Relaxed structures from a DFT study of these cases:
- HfCl4 adsorbed on a full inhibitor layer of trichloro(propyl)silane (bound by Si(nPr)Cl3 → SiC3H7Cl2* + Cl*; 2.0 per nm²) on bare Cu(111)
- HfCl4 adsorbed on a full inhibitor layer of trichloro(propyl)silane (bound by Si(nPr)Cl3 → SiC3H7Cl2* + Cl*; 2.0 per nm²), less one molecule per cell, on bare Cu(111)
- the reaction HfCl4 → HfCl3* + Cl* at a full inhibitor layer of trichloro(propyl)silane (bound by Si(nPr)Cl3 → SiC3H7Cl2* + Cl*; 2.0 per nm²), less one molecule per cell, on bare Cu(111)

They can include metastable forms and reference structures, such as a clean host or a free molecule. Learned potentials proposed many of the starting structures, and made any amorphous part.

A slab (C9Cl13Cu108H21HfSi3), relaxed in r2SCAN+rVV10 with the first 54 atoms held:
155
Lattice="13.0813 0 0 -6.5407 11.3288 0 0 0 27.5" pbc="T T F"
Cu 2.907 0 6
Cu 7.267 0 6
Cu 11.628 0 6
Cu 0.727 1.259 6
Cu 5.087 1.259 6
Cu 9.448 1.259 6
Cu -1.454 2.518 6
Cu 2.907 2.518 6
Cu 7.267 2.518 6
Cu 0.727 3.776 6
Cu 5.087 3.776 6
Cu 9.448 3.776 6
Cu -1.454 5.035 6
Cu 2.907 5.035 6
Cu 7.267 5.035 6
Cu -3.634 6.294 6
Cu 0.727 6.294 6
Cu 5.087 6.294 6
Cu -1.454 7.553 6
Cu 2.907 7.553 6
Cu 7.267 7.553 6
Cu -3.634 8.811 6
Cu 0.727 8.811 6
Cu 5.087 8.811 6
Cu -5.814 10.07 6
Cu -1.453 10.07 6
Cu 2.907 10.07 6
Cu 1.454 0 8.055
Cu 5.814 0 8.055
Cu 10.174 0 8.055
Cu -0.727 1.259 8.055
Cu 3.634 1.259 8.055
Cu 7.994 1.259 8.055
Cu 1.454 2.518 8.055
Cu 5.814 2.518 8.055
Cu 10.174 2.518 8.055
Cu -0.727 3.776 8.055
Cu 3.634 3.776 8.055
Cu 7.994 3.776 8.055
Cu -2.907 5.035 8.055
Cu 1.454 5.035 8.055
Cu 5.814 5.035 8.055
Cu -0.727 6.294 8.055
Cu 3.634 6.294 8.055
Cu 7.994 6.294 8.055
Cu -2.907 7.553 8.055
Cu 1.454 7.553 8.055
Cu 5.814 7.553 8.055
Cu -5.087 8.811 8.055
Cu -0.727 8.811 8.055
Cu 3.634 8.811 8.055
Cu -2.907 10.07 8.055
Cu 1.454 10.07 8.055
Cu 5.814 10.07 8.055
Cu 2.173 1.246 10.068
Cu 10.896 1.244 10.097
Cu 6.528 1.257 10.098
Cu -0.021 2.512 10.098
Cu 4.363 2.503 10.121
Cu 8.709 2.482 10.116
Cu 2.165 3.778 10.112
Cu 6.53 3.751 10.122
Cu 10.911 3.753 10.112
Cu -0.011 5.033 10.091
Cu 4.355 5.019 10.096
Cu 8.712 5.02 10.071
Cu -2.176 6.278 10.117
Cu 2.17 6.261 10.12
Cu 6.524 6.291 10.108
Cu -0.01 7.526 10.118
Cu 4.372 7.531 10.12
Cu 8.717 7.55 10.096
Cu -2.186 8.797 10.096
Cu 2.174 8.797 10.072
Cu 6.525 8.807 10.095
Cu -4.369 10.036 10.108
Cu -0.017 10.06 10.095
Cu 4.362 10.052 10.12
Cu -2.166 11.309 10.113
Cu 2.171 11.325 10.106
Cu 6.529 11.303 10.116
Cu 2.89 0.006 12.066
Cu 0.742 1.259 12.081
Cu 2.863 2.496 12.094
Cu 5.097 3.739 12.148
Cu 9.427 3.777 12.074
Cu 7.288 5.041 12.098
Cu 9.421 6.262 12.088
Cu -1.443 7.514 12.144
Cu 2.887 7.554 12.082
Cu 0.748 8.803 12.09
Cu 2.871 10.036 12.103
Cu 0.707 11.322 12.146
Cu 5.091 11.283 12.142
Cu 5.064 1.242 12.19
Cu 9.43 1.224 12.162
Cu -1.448 2.506 12.169
Cu 7.277 2.514 12.195
Cu 0.691 3.778 12.173
Cu -1.468 5.011 12.179
Cu 2.885 5.006 12.167
Cu 0.73 6.284 12.199
Cu 5.103 6.288 12.166
Cu 7.269 7.561 12.155
Cu -3.642 8.781 12.162
Cu 5.064 8.79 12.198
Cu -5.806 10.058 12.176
Cu -1.438 10.06 12.161
Cl 10.95 1.185 14.023
Cl 4.383 4.98 14.013
Cl -2.134 8.768 14.03
Si 6.69 0.71 14.238
Si -0.028 4.592 14.239
Si 6.986 8.515 14.23
Cl 4.647 1.174 14.733
Cl -5.445 10.524 14.71
H 2.051 2.345 14.838
Cl 7.595 2.572 14.797
Cl -2.076 5.053 14.76
Cl 0.936 6.414 14.838
Cl 4.928 8.648 14.807
H 2.118 9.684 14.806
H 7.701 5.559 14.887
H -0.324 2.576 15.547
H -4.224 7.677 15.531
C 0.372 3.417 15.647
C 7.773 7.574 15.647
H -0.214 10.092 15.611
C 1.808 2.916 15.744
C 1.938 10.27 15.719
C 0.544 10.882 15.66
H 2.7 11.056 15.727
H 2.504 3.759 15.766
H 6.29 6.013 15.818
C 7.379 6.108 15.783
H 6.878 0.134 16.569
H 0.087 3.959 16.558
H 7.496 8.133 16.551
H 1.359 8.569 16.934
C 2.096 9.376 16.943
H 1.347 1.18 16.96
H 3.037 1.678 17.044
C 2.013 2.046 16.979
C 7.986 5.473 17.028
H 9.077 5.517 17
H 3.089 8.926 16.988
H 7.693 4.426 17.118
Cl 10.076 2.294 17.389
Cl 5.675 10.562 17.835
H 1.8 2.613 17.888
H 7.654 5.995 17.928
H 1.942 9.947 17.863
Hf 11.15 0.96 18.921
Cl -0.399 2.221 20.087
Cl 9.604 0.11 20.399

A slab (C9Cl13Cu108H21HfSi3), relaxed in r2SCAN+rVV10 with the first 54 atoms held:
155
Lattice="13.0813 0 0 -6.5407 11.3288 0 0 0 27.5" pbc="T T F"
Cu 2.907 0 6
Cu 7.267 0 6
Cu 11.628 0 6
Cu 0.727 1.259 6
Cu 5.087 1.259 6
Cu 9.448 1.259 6
Cu -1.454 2.518 6
Cu 2.907 2.518 6
Cu 7.267 2.518 6
Cu 0.727 3.776 6
Cu 5.087 3.776 6
Cu 9.448 3.776 6
Cu -1.454 5.035 6
Cu 2.907 5.035 6
Cu 7.267 5.035 6
Cu -3.634 6.294 6
Cu 0.727 6.294 6
Cu 5.087 6.294 6
Cu -1.454 7.553 6
Cu 2.907 7.553 6
Cu 7.267 7.553 6
Cu -3.634 8.811 6
Cu 0.727 8.811 6
Cu 5.087 8.811 6
Cu -5.814 10.07 6
Cu -1.453 10.07 6
Cu 2.907 10.07 6
Cu 1.454 0 8.055
Cu 5.814 0 8.055
Cu 10.174 0 8.055
Cu -0.727 1.259 8.055
Cu 3.634 1.259 8.055
Cu 7.994 1.259 8.055
Cu 1.454 2.518 8.055
Cu 5.814 2.518 8.055
Cu 10.174 2.518 8.055
Cu -0.727 3.776 8.055
Cu 3.634 3.776 8.055
Cu 7.994 3.776 8.055
Cu -2.907 5.035 8.055
Cu 1.454 5.035 8.055
Cu 5.814 5.035 8.055
Cu -0.727 6.294 8.055
Cu 3.634 6.294 8.055
Cu 7.994 6.294 8.055
Cu -2.907 7.553 8.055
Cu 1.454 7.553 8.055
Cu 5.814 7.553 8.055
Cu -5.087 8.811 8.055
Cu -0.727 8.811 8.055
Cu 3.634 8.811 8.055
Cu -2.907 10.07 8.055
Cu 1.454 10.07 8.055
Cu 5.814 10.07 8.055
Cu 8.71 0.002 10.111
Cu 2.176 1.246 10.064
Cu 10.895 1.247 10.092
Cu 6.534 1.261 10.089
Cu -0.02 2.514 10.089
Cu 4.37 2.508 10.112
Cu 8.713 2.49 10.118
Cu -2.169 3.76 10.11
Cu 2.176 3.78 10.093
Cu 6.534 3.758 10.122
Cu -0.01 5.039 10.068
Cu 4.359 5.025 10.092
Cu 8.714 5.024 10.07
Cu -2.174 6.283 10.115
Cu 2.171 6.267 10.113
Cu 6.527 6.296 10.113
Cu -0.012 7.531 10.116
Cu 4.372 7.534 10.118
Cu 8.716 7.552 10.098
Cu -2.185 8.8 10.097
Cu 2.175 8.801 10.069
Cu 6.526 8.807 10.087
Cu -4.368 10.04 10.106
Cu -0.017 10.066 10.094
Cu 4.362 10.057 10.119
Cu -2.167 11.311 10.107
Cu 6.527 11.304 10.11
Cu 2.889 0.007 12.07
Cu 0.743 1.261 12.073
Cu 2.876 2.495 12.074
Cu 5.1 3.744 12.145
Cu 0.702 3.787 12.113
Cu 9.436 3.789 12.084
Cu 7.294 5.047 12.104
Cu 9.431 6.261 12.092
Cu -1.448 7.511 12.148
Cu 2.886 7.56 12.081
Cu 0.745 8.804 12.085
Cu 2.866 10.044 12.103
Cu 5.09 11.289 12.14
Cu 7.237 -0.001 12.154
Cu 5.074 1.242 12.172
Cu 9.426 1.233 12.164
Cu -1.443 2.519 12.156
Cu 7.277 2.519 12.191
Cu -1.45 5.015 12.185
Cu 2.887 5.014 12.151
Cu 0.724 6.277 12.188
Cu 5.102 6.292 12.17
Cu 7.263 7.568 12.161
Cu -3.651 8.786 12.161
Cu 5.062 8.795 12.191
Cu -1.442 10.062 12.161
Cu 7.268 10.057 12.166
Cl 10.959 1.229 14
Cl 4.347 4.966 14.015
Cl -2.156 8.755 14.022
Si 6.559 0.732 14.24
Si 0.17 4.686 14.212
Si 6.958 8.56 14.24
Cl 4.522 1.19 14.772
Cl 7.527 2.551 14.827
H 7.681 5.58 14.809
Cl 1.006 6.561 14.833
H 2.248 9.95 14.822
Cl -5.472 10.553 14.755
H 2.06 3.321 14.887
Cl 4.913 8.649 14.852
Cl -1.791 4.838 15.017
H 0.541 2.456 15.082
C 1.042 3.412 15.286
H -4.221 7.685 15.478
H -0.172 9.97 15.461
C 7.778 7.58 15.613
C 0.455 10.857 15.61
C 7.392 6.11 15.729
C 1.922 10.464 15.739
H 9.086 0.03 15.82
H 6.305 6.011 15.807
H 6.647 0.01 16.533
H 7.52 8.118 16.534
C 1.085 3.683 16.789
C 8.06 5.453 16.931
H 9.147 5.509 16.853
H 1.583 8.633 16.857
C 2.154 9.56 16.945
H 7.777 4.403 17.017
H 1.536 4.663 16.973
H 3.209 9.301 17.05
H 2.919 2.596 17.18
H 0.065 3.731 17.179
H 1.46 1.616 17.336
Cl 11.607 0.809 17.395
C 1.881 2.607 17.521
H 7.769 5.956 17.857
H 1.833 10.058 17.864
Cl 8.104 1.749 18.466
H 1.881 2.781 18.6
Hf 10.346 1.913 18.97
Cl -2.128 4.13 19.058
Cl 10.719 0.951 21.026

A slab (C9Cl9Cu108H21Si3), relaxed in r2SCAN+rVV10 with the first 54 atoms held:
150
Lattice="13.0813 0 0 -6.5407 11.3288 0 0 0 25" pbc="T T F"
Cu 2.907 0 6
Cu 7.267 0 6
Cu 11.628 0 6
Cu 0.727 1.259 6
Cu 5.087 1.259 6
Cu 9.448 1.259 6
Cu -1.454 2.518 6
Cu 2.907 2.518 6
Cu 7.267 2.518 6
Cu 0.727 3.776 6
Cu 5.087 3.776 6
Cu 9.448 3.776 6
Cu -1.454 5.035 6
Cu 2.907 5.035 6
Cu 7.267 5.035 6
Cu -3.634 6.294 6
Cu 0.727 6.294 6
Cu 5.087 6.294 6
Cu -1.454 7.553 6
Cu 2.907 7.553 6
Cu 7.267 7.553 6
Cu -3.634 8.811 6
Cu 0.727 8.811 6
Cu 5.087 8.811 6
Cu -5.814 10.07 6
Cu -1.453 10.07 6
Cu 2.907 10.07 6
Cu 1.454 0 8.056
Cu 5.814 0 8.056
Cu 10.174 0 8.056
Cu -0.727 1.259 8.056
Cu 3.634 1.259 8.056
Cu 7.994 1.259 8.056
Cu 1.454 2.518 8.056
Cu 5.814 2.518 8.056
Cu 10.174 2.518 8.056
Cu -0.727 3.776 8.056
Cu 3.634 3.776 8.056
Cu 7.994 3.776 8.056
Cu -2.907 5.035 8.056
Cu 1.454 5.035 8.056
Cu 5.814 5.035 8.056
Cu -0.727 6.294 8.056
Cu 3.634 6.294 8.056
Cu 7.994 6.294 8.056
Cu -2.907 7.553 8.056
Cu 1.454 7.553 8.056
Cu 5.814 7.553 8.056
Cu -5.087 8.811 8.056
Cu -0.727 8.811 8.056
Cu 3.634 8.811 8.056
Cu -2.907 10.07 8.056
Cu 1.454 10.07 8.056
Cu 5.814 10.07 8.056
Cu 8.716 -0.001 10.096
Cu 2.175 1.248 10.072
Cu 10.895 1.249 10.094
Cu 6.529 1.26 10.096
Cu -0.019 2.51 10.094
Cu 4.365 2.506 10.122
Cu 8.709 2.487 10.112
Cu -2.169 3.758 10.109
Cu 2.169 3.777 10.111
Cu 6.529 3.756 10.121
Cu -0.009 5.037 10.094
Cu 4.356 5.023 10.096
Cu 8.713 5.024 10.071
Cu -2.174 6.282 10.116
Cu 2.172 6.263 10.119
Cu 6.524 6.297 10.109
Cu -0.008 7.531 10.122
Cu 4.372 7.534 10.118
Cu 8.714 7.556 10.1
Cu -2.185 8.799 10.096
Cu 2.173 8.798 10.073
Cu 6.527 8.812 10.091
Cu -4.368 10.042 10.112
Cu -0.015 10.066 10.104
Cu 4.365 10.057 10.117
Cu -2.165 11.31 10.115
Cu 6.529 11.307 10.114
Cu 2.896 0.007 12.078
Cu 7.258 0.001 12.143
Cu 0.745 1.256 12.085
Cu 2.871 2.491 12.105
Cu 5.088 3.735 12.15
Cu 9.429 3.783 12.071
Cu 7.285 5.05 12.093
Cu 9.419 6.27 12.088
Cu -1.441 7.514 12.145
Cu 2.89 7.558 12.084
Cu 0.75 8.813 12.103
Cu 2.879 10.037 12.093
Cu 5.087 11.291 12.14
Cu 5.064 1.239 12.191
Cu 9.428 1.229 12.155
Cu -1.444 2.506 12.165
Cu 7.269 2.515 12.187
Cu 0.697 3.769 12.152
Cu -1.469 5.013 12.178
Cu 2.885 5.006 12.166
Cu 0.734 6.29 12.196
Cu 5.1 6.291 12.168
Cu 7.257 7.57 12.167
Cu -3.648 8.788 12.164
Cu 5.067 8.794 12.193
Cu -1.437 10.062 12.166
Cu 7.27 10.061 12.177
Cl 10.907 1.203 14.023
Cl 4.394 4.989 14.013
Cl -2.162 8.74 14.019
Si 6.923 0.839 14.241
Si 0.021 4.477 14.237
Si 6.889 8.571 14.233
Cl 7.551 2.852 14.703
Cl -5.564 10.59 14.715
H 2.101 2.2 14.827
Cl -2.019 4.953 14.754
H 8.073 5.724 14.809
Cl 0.98 6.306 14.811
Cl 4.838 8.656 14.849
H 1.403 9.271 14.8
Cl 4.883 0.96 14.859
H 8.845 0.15 15.537
H -0.259 2.47 15.57
C 0.441 3.309 15.641
C 7.734 7.674 15.645
H -4.291 7.96 15.599
C 1.237 11.251 15.634
C 1.878 2.803 15.719
H 2.578 3.643 15.697
H 6.545 5.865 15.653
C 7.598 6.158 15.7
C 1.023 9.744 15.718
H -0.045 9.512 15.758
H 7.432 0.413 16.553
H 0.18 3.863 16.552
H 7.322 8.134 16.553
C 1.727 9.152 16.934
H 2.8 9.354 16.899
H 1.42 1.125 17.015
H 3.125 1.589 17.022
C 2.105 1.974 16.977
H 8.187 4.5 16.979
C 8.239 5.589 16.96
H 9.29 5.879 17.025
H 1.587 8.072 16.99
H 1.934 2.58 17.87
H 7.733 5.967 17.851
H 1.337 9.591 17.855

A slab (C9Cl13Cu108H21HfSi3), relaxed in r2SCAN+rVV10 with the first 54 atoms held:
155
Lattice="13.0813 0 0 -6.5407 11.3288 0 0 0 27.5" pbc="T T F"
Cu 2.907 0 6
Cu 7.267 0 6
Cu 11.628 0 6
Cu 0.727 1.259 6
Cu 5.087 1.259 6
Cu 9.448 1.259 6
Cu -1.454 2.518 6
Cu 2.907 2.518 6
Cu 7.267 2.518 6
Cu 0.727 3.776 6
Cu 5.087 3.776 6
Cu 9.448 3.776 6
Cu -1.454 5.035 6
Cu 2.907 5.035 6
Cu 7.267 5.035 6
Cu -3.634 6.294 6
Cu 0.727 6.294 6
Cu 5.087 6.294 6
Cu -1.454 7.553 6
Cu 2.907 7.553 6
Cu 7.267 7.553 6
Cu -3.634 8.811 6
Cu 0.727 8.811 6
Cu 5.087 8.811 6
Cu -5.814 10.07 6
Cu -1.453 10.07 6
Cu 2.907 10.07 6
Cu 1.454 0 8.055
Cu 5.814 0 8.055
Cu 10.174 0 8.055
Cu -0.727 1.259 8.055
Cu 3.634 1.259 8.055
Cu 7.994 1.259 8.055
Cu 1.454 2.518 8.055
Cu 5.814 2.518 8.055
Cu 10.174 2.518 8.055
Cu -0.727 3.776 8.055
Cu 3.634 3.776 8.055
Cu 7.994 3.776 8.055
Cu -2.907 5.035 8.055
Cu 1.454 5.035 8.055
Cu 5.814 5.035 8.055
Cu -0.727 6.294 8.055
Cu 3.634 6.294 8.055
Cu 7.994 6.294 8.055
Cu -2.907 7.553 8.055
Cu 1.454 7.553 8.055
Cu 5.814 7.553 8.055
Cu -5.087 8.811 8.055
Cu -0.727 8.811 8.055
Cu 3.634 8.811 8.055
Cu -2.907 10.07 8.055
Cu 1.454 10.07 8.055
Cu 5.814 10.07 8.055
Cu 2.181 1.246 10.086
Cu 6.545 1.255 10.107
Cu 10.89 1.263 10.116
Cu -0.01 2.514 10.103
Cu 4.365 2.517 10.115
Cu 2.173 3.749 10.059
Cu 6.529 3.769 10.101
Cu 10.892 3.753 10.117
Cu 0 5.023 10.129
Cu 4.349 5.017 10.121
Cu 8.7 5.016 10.107
Cu -2.185 6.281 10.103
Cu 2.165 6.273 10.096
Cu 6.536 6.29 10.121
Cu -0.005 7.525 10.125
Cu 4.367 7.545 10.112
Cu 8.709 7.554 10.112
Cu -2.181 8.798 10.102
Cu 2.167 8.798 10.076
Cu 6.521 8.809 10.062
Cu -4.358 10.045 10.105
Cu -0.021 10.051 10.079
Cu 4.355 10.053 10.1
Cu -2.169 11.301 10.115
Cu 2.175 11.326 10.086
Cu 6.538 11.313 10.088
Cu 8.706 2.511 10.151
Cu 2.901 0.001 12.113
Cu 0.745 1.228 12.089
Cu 5.065 1.225 12.132
Cu 2.899 2.482 12.136
Cu 0.754 3.75 12.137
Cu -1.448 5.021 12.123
Cu 2.865 4.973 12.112
Cu 7.236 5.086 12.148
Cu 5.039 6.304 12.148
Cu 9.406 6.297 12.093
Cu -1.444 7.512 12.138
Cu 2.904 7.545 12.096
Cu 0.754 8.805 12.099
Cu 2.903 10.035 12.092
Cu 7.265 10.053 12.119
Cu 0.709 11.28 12.112
Cu 5.082 11.306 12.087
Cu 9.447 1.229 12.161
Cu -1.416 2.487 12.174
Cu 7.243 2.489 12.162
Cu 5.033 3.749 12.182
Cu 9.458 3.768 12.154
Cu 0.73 6.284 12.219
Cu 7.221 7.599 12.171
Cu -3.647 8.789 12.165
Cu 5.087 8.817 12.201
Cu -1.45 10.067 12.193
Cl 6.531 3.854 13.988
Cl -2.134 8.688 14.036
Si 6.841 8.897 14.212
Cl 9.999 4.661 14.312
Si 2.311 5.079 14.309
Si 0.875 11.096 14.339
Cl -0.797 2.259 14.465
Cl 9.245 1.112 14.61
H 2.816 2.038 14.674
Cl 0.586 6.307 14.706
Cl -5.051 10.621 14.72
H 2.159 9.092 14.884
Cl 4.964 9.567 14.937
Cl 3.909 6.325 14.953
H 8.442 7.32 15.116
H 6.811 6.691 15.24
Cl 5.931 0.737 15.41
C 7.42 7.587 15.414
H 0.488 9.004 15.406
C 1.374 9.654 15.408
H 4.092 2.887 15.528
C 3.04 2.593 15.601
H 1.098 3.53 15.72
C 2.148 3.825 15.679
Hf 10.59 2.973 16.23
H 2.347 4.388 16.6
H 3.404 0.764 16.728
C 2.824 1.685 16.806
C 1.797 9.966 16.844
H 2.691 10.595 16.836
H 1.769 1.414 16.898
C 7.383 7.992 16.891
H -5.077 8.879 17.042
Cl 8.461 3.268 17.133
H 2.875 8.111 17.159
H 6.364 8.276 17.17
Cl -1.273 4.632 17.291
H 1.014 10.546 17.34
Cl 11.297 1.151 17.508
H 8.886 6.557 17.522
C 2.078 8.69 17.63
H 3.119 2.195 17.726
H 7.231 5.979 17.681
H 1.19 8.055 17.679
C 7.869 6.858 17.785
H 2.385 8.922 18.651
H 7.866 7.158 18.834

A slab (C9Cl13Cu108H21HfSi3), relaxed in r2SCAN+rVV10 with the first 54 atoms held:
155
Lattice="13.0813 0 0 -6.5407 11.3288 0 0 0 27.5" pbc="T T F"
Cu 2.907 0 6
Cu 7.267 0 6
Cu 11.628 0 6
Cu 0.727 1.259 6
Cu 5.087 1.259 6
Cu 9.448 1.259 6
Cu -1.454 2.518 6
Cu 2.907 2.518 6
Cu 7.267 2.518 6
Cu 0.727 3.776 6
Cu 5.087 3.776 6
Cu 9.448 3.776 6
Cu -1.454 5.035 6
Cu 2.907 5.035 6
Cu 7.267 5.035 6
Cu -3.634 6.294 6
Cu 0.727 6.294 6
Cu 5.087 6.294 6
Cu -1.454 7.553 6
Cu 2.907 7.553 6
Cu 7.267 7.553 6
Cu -3.634 8.811 6
Cu 0.727 8.811 6
Cu 5.087 8.811 6
Cu -5.814 10.07 6
Cu -1.453 10.07 6
Cu 2.907 10.07 6
Cu 1.454 0 8.055
Cu 5.814 0 8.055
Cu 10.174 0 8.055
Cu -0.727 1.259 8.055
Cu 3.634 1.259 8.055
Cu 7.994 1.259 8.055
Cu 1.454 2.518 8.055
Cu 5.814 2.518 8.055
Cu 10.174 2.518 8.055
Cu -0.727 3.776 8.055
Cu 3.634 3.776 8.055
Cu 7.994 3.776 8.055
Cu -2.907 5.035 8.055
Cu 1.454 5.035 8.055
Cu 5.814 5.035 8.055
Cu -0.727 6.294 8.055
Cu 3.634 6.294 8.055
Cu 7.994 6.294 8.055
Cu -2.907 7.553 8.055
Cu 1.454 7.553 8.055
Cu 5.814 7.553 8.055
Cu -5.087 8.811 8.055
Cu -0.727 8.811 8.055
Cu 3.634 8.811 8.055
Cu -2.907 10.07 8.055
Cu 1.454 10.07 8.055
Cu 5.814 10.07 8.055
Cu 2.174 1.244 10.078
Cu 10.897 1.247 10.097
Cu 6.516 1.257 10.094
Cu -0.018 2.501 10.078
Cu 4.354 2.498 10.113
Cu 8.712 2.487 10.108
Cu 6.532 3.749 10.101
Cu -2.168 3.753 10.106
Cu 2.163 3.766 10.099
Cu -0.006 5.038 10.105
Cu 4.353 5.024 10.083
Cu 8.722 5.025 10.068
Cu -2.167 6.289 10.125
Cu 2.168 6.279 10.127
Cu 6.527 6.29 10.111
Cu -0.007 7.538 10.123
Cu 4.36 7.531 10.11
Cu 8.714 7.545 10.092
Cu -2.198 8.799 10.116
Cu 2.162 8.795 10.105
Cu 4.366 10.05 10.097
Cu -4.371 10.052 10.085
Cu -0.004 10.068 10.103
Cu -2.168 11.31 10.128
Cu 2.179 11.327 10.088
Cu 6.537 11.304 10.107
Cu 6.535 8.797 10.151
Cu 7.273 0.059 12.127
Cu 0.758 1.245 12.083
Cu 2.883 2.501 12.116
Cu 0.707 3.729 12.13
Cu 5.079 3.748 12.112
Cu 9.438 3.785 12.073
Cu 2.893 4.991 12.122
Cu 7.286 5.01 12.071
Cu 5.078 6.242 12.141
Cu 9.447 6.277 12.093
Cu 2.898 7.538 12.125
Cu 0.764 8.824 12.136
Cu -1.484 10.092 12.148
Cu 2.883 10.064 12.071
Cu -3.642 11.323 12.098
Cu 5.095 11.282 12.115
Cu 9.44 1.244 12.16
Cu 5.057 1.265 12.209
Cu -1.431 2.5 12.169
Cu 7.269 2.523 12.184
Cu -1.464 5.009 12.176
Cu 0.738 6.269 12.192
Cu -1.49 7.514 12.167
Cu 7.259 7.502 12.175
Cu -3.682 8.808 12.173
Cu 5.071 8.774 12.174
Cu 7.259 10.068 12.182
Cl 10.923 1.143 14.011
Cl -0.661 8.863 13.972
Si 7.06 0.995 14.248
Si 0.041 4.153 14.26
Cl 4.611 5.266 14.346
Si -4.469 8.998 14.307
Cl 4.091 8.562 14.416
Cl 7.657 3 14.736
Cl 0.979 6.023 14.712
Cl 7.343 7.19 14.731
Cl -5.858 10.572 14.703
Cl 4.984 1.107 14.783
Cl -1.992 4.607 14.773
H 2.248 2.048 14.853
H 1.464 10.266 15.127
H -2.36 7.213 15.338
C 1.33 11.257 15.57
H 8.876 0.346 15.696
H -0.106 2.177 15.674
C 2.012 2.652 15.74
C 0.543 3.06 15.692
H 2.653 3.539 15.687
H -2.685 9.779 15.739
C -3.447 9.002 15.879
Hf 5.006 6.991 16.242
C -2.805 7.659 16.231
H 0.273 3.631 16.591
H -3.584 6.967 16.562
H -4.112 9.344 16.68
H -0.395 10.757 16.773
C 0.618 11.145 16.922
H 3.382 1.582 17.048
C 2.329 1.865 17.007
H -0.906 8.405 16.965
H 1.727 0.955 17.062
H 6.505 1.878 17.206
Cl 6.216 5.309 17.332
Cl 2.975 6.732 17.319
C -1.736 7.785 17.308
Cl 5.837 8.832 17.42
H 1.148 10.385 17.506
H -1.333 6.805 17.569
C 7.104 1.118 17.71
H 8.105 1.531 17.854
H 2.11 2.464 17.894
H -2.143 8.236 18.216
H 6.664 0.954 18.695

A slab (C6Cl10Cu108H14HfSi2), relaxed in r2SCAN+rVV10 with the first 54 atoms held:
141
Lattice="13.0813 0 0 -6.5407 11.3288 0 0 0 25" pbc="T T F"
Cu 2.907 0 6
Cu 7.267 0 6
Cu 11.628 0 6
Cu 0.727 1.259 6
Cu 5.087 1.259 6
Cu 9.448 1.259 6
Cu -1.454 2.518 6
Cu 2.907 2.518 6
Cu 7.267 2.518 6
Cu 0.727 3.776 6
Cu 5.087 3.776 6
Cu 9.448 3.776 6
Cu -1.454 5.035 6
Cu 2.907 5.035 6
Cu 7.267 5.035 6
Cu -3.634 6.294 6
Cu 0.727 6.294 6
Cu 5.087 6.294 6
Cu -1.454 7.553 6
Cu 2.907 7.553 6
Cu 7.267 7.553 6
Cu -3.634 8.811 6
Cu 0.727 8.811 6
Cu 5.087 8.811 6
Cu -5.814 10.07 6
Cu -1.453 10.07 6
Cu 2.907 10.07 6
Cu 1.454 0 8.056
Cu 5.814 0 8.056
Cu 10.174 0 8.056
Cu -0.727 1.259 8.056
Cu 3.634 1.259 8.056
Cu 7.994 1.259 8.056
Cu 1.454 2.518 8.056
Cu 5.814 2.518 8.056
Cu 10.174 2.518 8.056
Cu -0.727 3.776 8.056
Cu 3.634 3.776 8.056
Cu 7.994 3.776 8.056
Cu -2.907 5.035 8.056
Cu 1.454 5.035 8.056
Cu 5.814 5.035 8.056
Cu -0.727 6.294 8.056
Cu 3.634 6.294 8.056
Cu 7.994 6.294 8.056
Cu -2.907 7.553 8.056
Cu 1.454 7.553 8.056
Cu 5.814 7.553 8.056
Cu -5.087 8.811 8.056
Cu -0.727 8.811 8.056
Cu 3.634 8.811 8.056
Cu -2.907 10.07 8.056
Cu 1.454 10.07 8.056
Cu 5.814 10.07 8.056
Cu 10.903 1.248 10.092
Cu 2.181 1.253 10.081
Cu 6.527 1.264 10.122
Cu -0.014 2.521 10.108
Cu 4.358 2.498 10.101
Cu 8.708 2.489 10.123
Cu 6.544 3.747 10.119
Cu 2.161 3.769 10.097
Cu 10.906 3.756 10.116
Cu -0.013 5.034 10.095
Cu 4.357 5.022 10.081
Cu 8.708 5.023 10.084
Cu -2.188 6.269 10.093
Cu 2.163 6.271 10.099
Cu 6.538 6.29 10.092
Cu -0.003 7.524 10.106
Cu 4.373 7.545 10.099
Cu 8.705 7.541 10.079
Cu -2.185 8.813 10.094
Cu 2.18 8.806 10.087
Cu 6.528 8.808 10.1
Cu -0.02 10.048 10.092
Cu -4.379 10.054 10.094
Cu 4.363 10.055 10.142
Cu -2.175 11.311 10.118
Cu 2.188 11.322 10.1
Cu 6.53 11.307 10.12
Cu 0.748 1.27 12.087
Cu 9.445 1.25 12.141
Cu 2.881 2.527 12.109
Cu 5.078 3.784 12.106
Cu 9.418 3.799 12.085
Cu 2.925 5.015 12.121
Cu 7.256 5.039 12.13
Cu 5.088 6.254 12.12
Cu 9.422 6.29 12.1
Cu -1.477 7.53 12.082
Cu 2.915 7.514 12.083
Cu 7.258 7.547 12.147
Cu -3.641 8.778 12.092
Cu 0.724 8.772 12.084
Cu 2.879 10.029 12.138
Cu -3.663 11.313 12.077
Cu 0.7 11.31 12.078
Cu 5.07 1.241 12.179
Cu -1.432 2.528 12.161
Cu 7.261 2.505 12.24
Cu 0.721 3.806 12.19
Cu -1.466 5.033 12.175
Cu 0.735 6.283 12.203
Cu 5.076 8.767 12.209
Cu -1.458 10.038 12.216
Cu 7.275 10.049 12.192
Cu 5.099 11.288 12.154
Cl 10.987 1.236 14.004
Si 0.058 4.789 14.233
Si 6.919 8.434 14.238
Cl 4.215 1.509 14.463
Cl 1.765 10.227 14.508
Cl 7.529 2.336 14.627
Cl -1.64 9.519 14.566
H 7.596 5.398 14.701
Hf 6.273 0.227 14.82
Cl -2.027 5.008 14.764
Cl 0.786 6.731 14.796
Cl -5.442 10.39 14.781
Cl 4.881 8.574 14.862
H 2.776 3.713 15.04
H 0.472 2.666 15.359
H -4.292 7.438 15.442
C 0.696 3.706 15.627
H 6.152 5.861 15.582
C 7.246 5.914 15.609
C 7.701 7.371 15.57
C 2.18 3.878 15.946
H 2.371 4.911 16.247
H 0.084 3.946 16.505
H 7.461 7.873 16.516
H 2.444 1.89 16.781
C 7.766 5.189 16.845
H 7.419 4.155 16.873
H 8.858 5.179 16.861
Cl 6.233 0.235 17.142
C 2.634 2.931 17.05
H 3.703 3.035 17.246
H 7.424 5.686 17.755
H 2.098 3.138 17.979
